Relaxed point defects in GeB4O7 (Pmn21)

Each is one defect in a periodic cell, named by the atoms that it adds and removes. Nearby atoms may have rearranged, and its site needn't be the most stable one. Unless it was free, the lattice is the bulk crystal's, which may come from another functional.

N in place of one O atom (B40Ge10NO69, charge -1), loosely relaxed in r2SCAN:
120
Lattice="0 -4.404 8.4234 0 8.8079 4.2117 -10.7045 -4.404 0" pbc="T T T"
O -6.86 -3.524 1.402
N -8.374 -1.638 1.358
O -2.381 -1.611 1.36
O -3.841 0.942 1.389
O -1.448 0.654 1.744
O -0.025 3.174 1.688
O -9.265 -3.793 1.798
B -8.025 -2.941 1.962
B -2.662 1.426 1.963
B -9.345 -0.787 2.108
B -1.315 -0.744 2.102
B -1.326 3.652 2.122
Ge -5.402 -1.452 2.587
Ge -5.355 2.96 2.607
O -9.212 -5.399 3.505
O -7.72 -2.805 3.503
O -2.98 -2.8 3.47
O -9.204 -0.934 3.532
O -1.511 -0.944 3.492
O -7.717 1.601 3.473
O -2.982 1.609 3.474
O -9.191 3.457 3.497
O -1.528 3.476 3.51
O -2.996 6.014 3.472
O -5.358 -3.148 3.762
O -3.906 -0.659 3.847
O -5.352 1.259 3.76
O -6.795 3.736 3.841
O -5.36 5.67 3.769
O -6.792 -0.667 3.851
O -3.921 3.744 3.857
B -8.037 -1.444 4.088
B -2.678 -1.434 4.07
B -8.027 2.958 4.078
B -2.686 2.964 4.083
B -2.679 7.374 4.077
B -6.675 -3.645 4.224
B -4.042 -3.642 4.213
B -4.037 0.75 4.21
B -6.661 0.75 4.212
B -6.672 5.157 4.224
B -4.054 5.164 4.215
Ge -10.699 -2.947 4.698
Ge 0 5.852 4.71
O -8.32 -6.022 5.572
O -6.848 -3.469 5.617
O -3.844 -3.46 5.599
O -8.319 -1.607 5.595
O -2.369 -1.608 5.576
O -6.859 0.925 5.598
O -3.842 0.93 5.6
O -8.332 2.778 5.577
O -2.38 2.796 5.582
O -3.847 5.339 5.602
O -10.701 -5.67 5.858
O -9.248 -3.744 5.922
O 0 3.138 5.875
O -0.009 7.518 5.872
O -9.257 0.652 5.962
O -1.446 0.66 5.953
O -1.449 5.06 5.953
B -8.019 -2.969 6.189
B -2.677 -2.965 6.185
B -8.02 1.427 6.181
B -2.681 1.433 6.182
B -2.685 5.843 6.182
B -9.381 -5.157 6.305
B -9.388 -0.76 6.326
B -1.306 -0.753 6.317
B -9.405 3.62 6.331
B -1.316 3.647 6.323
Ge -5.344 -1.438 6.818
Ge -5.365 2.984 6.813
O -9.184 -5.307 7.677
O -7.73 -2.797 7.685
O -2.979 -2.791 7.68
O -9.191 -0.932 7.712
O -1.509 -0.932 7.703
O -7.711 1.596 7.681
O -2.982 1.608 7.681
O -1.518 3.474 7.707
O -6.779 -5.05 8.038
O -5.349 -3.123 7.978
O -5.349 1.258 7.969
O -3.91 -5.051 8.061
O -6.791 -0.667 8.061
O -3.902 -0.657 8.061
O -6.804 3.741 8.066
O -3.914 3.746 8.063
B -8.055 -5.841 8.348
B -8.032 -1.439 8.293
B -2.661 -1.44 8.296
B -8.034 2.948 8.293
B -2.673 2.966 8.291
B -6.661 -3.65 8.421
B -4.037 -3.637 8.429
B -6.657 0.75 8.424
B -4.039 0.757 8.426
Ge -10.701 1.443 8.922
Ge -10.515 -7.25 8.95
Ge -10.68 -3.007 8.951
O -6.866 -3.47 9.808
O -8.323 -1.602 9.79
O -2.381 -1.601 9.795
O -6.854 0.927 9.808
O -3.844 0.935 9.811
O -2.377 2.797 9.786
O 0.001 3.145 10.082
O -9.274 -3.717 10.208
O -9.254 0.657 10.172
O -1.455 0.667 10.184
O -1.447 5.061 10.176
B -8.028 -2.969 10.395
B -8.01 1.431 10.407
B -2.69 1.443 10.399
B -9.393 -0.756 10.535
B -1.309 3.645 10.536
Ge -5.383 2.986 11.034
O -7.709 1.601 11.881
O -1.511 3.452 11.917

N in place of one O atom (B40Ge10NO69, charge +1), loosely relaxed in r2SCAN:
120
Lattice="0 -4.404 8.4234 0 8.8079 4.2117 -10.7045 -4.404 0" pbc="T T T"
Ge -0.001 1.525 1.094
O -6.85 -3.493 1.392
O -8.29 -1.608 1.373
O -2.37 -1.628 1.362
O -3.855 0.908 1.39
O -9.256 -3.777 1.687
O -1.449 0.626 1.69
N -0.001 3.139 1.758
B -7.945 -2.921 1.983
B -2.76 1.481 1.981
B -1.31 -0.849 2.092
B -9.339 -0.71 2.124
B -1.366 3.695 2.124
Ge -5.334 -1.43 2.612
Ge -5.371 2.983 2.606
O -9.188 -5.335 3.472
O -7.731 -2.795 3.462
O -2.975 -2.8 3.468
O -9.132 -0.862 3.515
O -1.512 -0.934 3.473
O -7.711 1.605 3.468
O -2.97 1.61 3.462
O -9.202 3.458 3.499
O -1.571 3.543 3.514
O -2.99 6.009 3.469
O -5.352 -3.149 3.763
O -5.342 1.26 3.762
O -6.761 -0.671 3.871
O -3.901 -0.662 3.851
O -6.8 3.741 3.851
O -3.942 3.734 3.874
B -8.006 -1.428 4.098
B -2.671 -1.447 4.076
B -8.034 2.956 4.069
B -2.698 2.979 4.099
B -2.675 7.363 4.068
B -6.653 -3.662 4.221
B -4.041 -3.654 4.215
B -4.043 0.749 4.221
B -6.647 0.754 4.219
B -6.661 5.155 4.205
B -4.053 5.159 4.22
Ge 0 5.747 4.668
Ge 0.001 1.409 4.778
O -8.335 -6.02 5.57
O -6.866 -3.479 5.601
O -3.835 -3.477 5.599
O -8.331 -1.625 5.581
O -2.368 -1.616 5.571
O -6.854 0.93 5.603
O -3.834 0.926 5.601
O -8.336 2.775 5.572
O -2.372 2.78 5.582
O -3.847 5.333 5.604
O 0 -1.27 5.844
O 0.001 3.131 5.871
O 0.001 7.5 5.858
O -9.264 -3.763 5.984
O -9.259 0.64 5.954
O -1.439 0.641 5.986
O -1.444 5.044 5.957
B -8.019 -2.978 6.195
B -2.68 -2.976 6.184
B -8.019 1.414 6.184
B -2.682 1.427 6.198
B -2.684 5.818 6.186
B -9.4 -5.192 6.321
B -9.389 -0.771 6.326
B -1.303 -0.788 6.323
B -9.394 3.556 6.303
B -1.313 3.632 6.328
Ge -5.353 -1.438 6.801
Ge -5.346 2.957 6.808
O -9.224 -5.414 7.71
O -7.724 -2.796 7.686
O -2.99 -2.807 7.684
O -1.482 -1.009 7.711
O -9.196 -0.944 7.712
O -7.731 1.603 7.678
O -2.981 1.607 7.688
O -1.507 3.457 7.713
O -6.813 -5.06 8.044
O -5.353 -3.151 7.966
O -3.895 -0.655 8.048
O -5.355 1.255 7.964
O -3.909 -5.071 8.06
O -6.794 -0.659 8.056
O -6.796 3.739 8.061
O -3.908 3.744 8.056
B -8.025 -5.855 8.277
B -2.681 -1.451 8.278
B -8.026 -1.434 8.293
B -8.027 2.961 8.284
B -2.677 2.969 8.295
B -4.05 -3.659 8.414
B -6.664 -3.648 8.423
B -6.663 0.753 8.423
B -4.045 0.759 8.424
Ge -10.703 1.405 8.931
Ge -0.001 1.454 8.904
O -6.845 -3.466 9.811
O -8.315 -1.593 9.793
O -2.415 -1.609 9.797
O -6.866 0.93 9.809
O -3.865 0.943 9.812
O -2.388 2.811 9.794
O -9.231 -3.724 10.15
O -1.477 0.679 10.148
O 0.001 3.133 10.073
O -9.27 0.657 10.185
O -1.432 5.062 10.187
B -8.001 -2.953 10.391
B -8.024 1.429 10.393
B -2.705 1.452 10.392
B -9.392 -0.765 10.535
B -1.311 3.639 10.537
Ge -5.355 2.964 11.01
O -7.718 1.596 11.896
O -1.503 3.459 11.924
O -5.357 1.263 12.185

N in place of one O atom (B40Ge10NO69, atomic moments summing to 0.7 μB), relaxed in r2SCAN:
120
Lattice="0 -4.404 8.4234 0 8.8079 4.2117 -10.7045 -4.404 0" pbc="T T T"
O -6.848 -3.492 1.398
N -8.349 -1.607 1.353
O -2.372 -1.613 1.363
O -3.841 0.933 1.391
O -9.259 -3.756 1.744
O -10.703 -1.263 1.669
O -1.444 0.652 1.748
B -8.016 -2.976 1.98
B -2.68 1.434 1.974
B -1.311 -0.766 2.109
B -9.387 -0.74 2.131
B -1.314 3.646 2.113
Ge -5.345 -1.445 2.609
Ge -5.353 2.97 2.605
O -9.193 -5.351 3.49
O -7.724 -2.802 3.487
O -2.98 -2.799 3.469
O -9.195 -0.909 3.529
O -1.509 -0.944 3.494
O -7.718 1.61 3.469
O -2.979 1.607 3.471
O -9.19 3.467 3.493
O -1.513 3.468 3.498
O -2.979 6.011 3.47
O -5.35 -3.143 3.765
O -5.35 1.259 3.758
O -6.791 3.745 3.848
O -6.793 -0.662 3.853
O -3.907 -0.662 3.85
O -3.91 3.744 3.851
B -8.034 -1.435 4.09
B -2.67 -1.442 4.078
B -8.028 2.967 4.076
B -2.674 2.965 4.08
B -2.672 7.37 4.077
B -4.038 -3.65 4.217
B -6.664 -3.648 4.221
B -6.662 0.758 4.212
B -4.039 0.756 4.214
B -6.661 5.162 4.216
B -4.04 5.162 4.214
Ge -10.701 -2.964 4.704
Ge -10.698 1.426 4.702
O -8.328 -6.018 5.567
O -6.857 -3.471 5.608
O -3.841 -3.471 5.602
O -8.325 -1.61 5.585
O -2.373 -1.612 5.575
O -6.86 0.934 5.597
O -3.84 0.933 5.6
O -8.33 2.79 5.572
O -2.371 2.792 5.576
O -3.841 5.337 5.6
O -9.257 -3.749 5.942
O -10.702 -1.266 5.871
O -0.001 -1.265 5.854
O -0.001 7.54 5.863
O -9.259 0.654 5.96
O -1.441 0.655 5.955
O -1.442 5.058 5.956
B -8.022 -2.971 6.186
B -2.679 -2.97 6.185
B -8.022 1.432 6.181
B -2.678 1.432 6.183
B -2.678 5.836 6.182
B -9.392 -5.167 6.3
B -9.39 -0.761 6.325
B -1.31 -0.762 6.317
B -9.392 3.633 6.316
B -1.311 3.643 6.321
Ge -5.35 -1.437 6.815
Ge -5.352 2.97 6.809
O -9.191 -5.337 7.684
O -7.727 -2.8 7.683
O -2.981 -2.797 7.684
O -9.192 -0.936 7.711
O -1.507 -0.942 7.704
O -7.719 1.606 7.676
O -2.977 1.606 7.681
O -1.511 3.468 7.706
O -6.778 -5.06 8.039
O -5.354 -3.133 7.983
O -5.348 1.259 7.966
O -3.908 -5.062 8.061
O -6.793 -0.661 8.056
O -3.906 -0.659 8.063
O -6.793 3.745 8.063
O -3.909 3.743 8.063
B -8.024 -5.836 8.272
B -8.03 -1.438 8.29
B -2.67 -1.438 8.288
B -8.028 2.963 8.285
B -2.671 2.965 8.289
B -6.666 -3.649 8.423
B -4.043 -3.647 8.428
B -6.659 0.756 8.418
B -4.038 0.758 8.424
Ge -10.699 -2.969 8.927
Ge -0.017 -2.981 8.926
Ge -10.701 1.43 8.918
O -6.89 -3.499 9.811
O -8.321 -1.604 9.788
O -2.37 -1.613 9.787
O -6.855 0.933 9.803
O -3.841 0.936 9.811
O -2.369 2.793 9.787
O -10.702 -1.258 10.076
O -9.293 -3.71 10.205
O -9.257 0.657 10.165
O -1.444 0.655 10.168
O -1.444 5.06 10.171
B -8.036 -2.963 10.398
B -8.017 1.43 10.39
B -2.679 1.435 10.394
B -9.389 -0.756 10.531
B -1.309 3.644 10.532
Ge -5.345 2.963 11.017
O -7.714 1.603 11.878
O -1.509 3.465 11.918
O -5.35 1.261 12.182
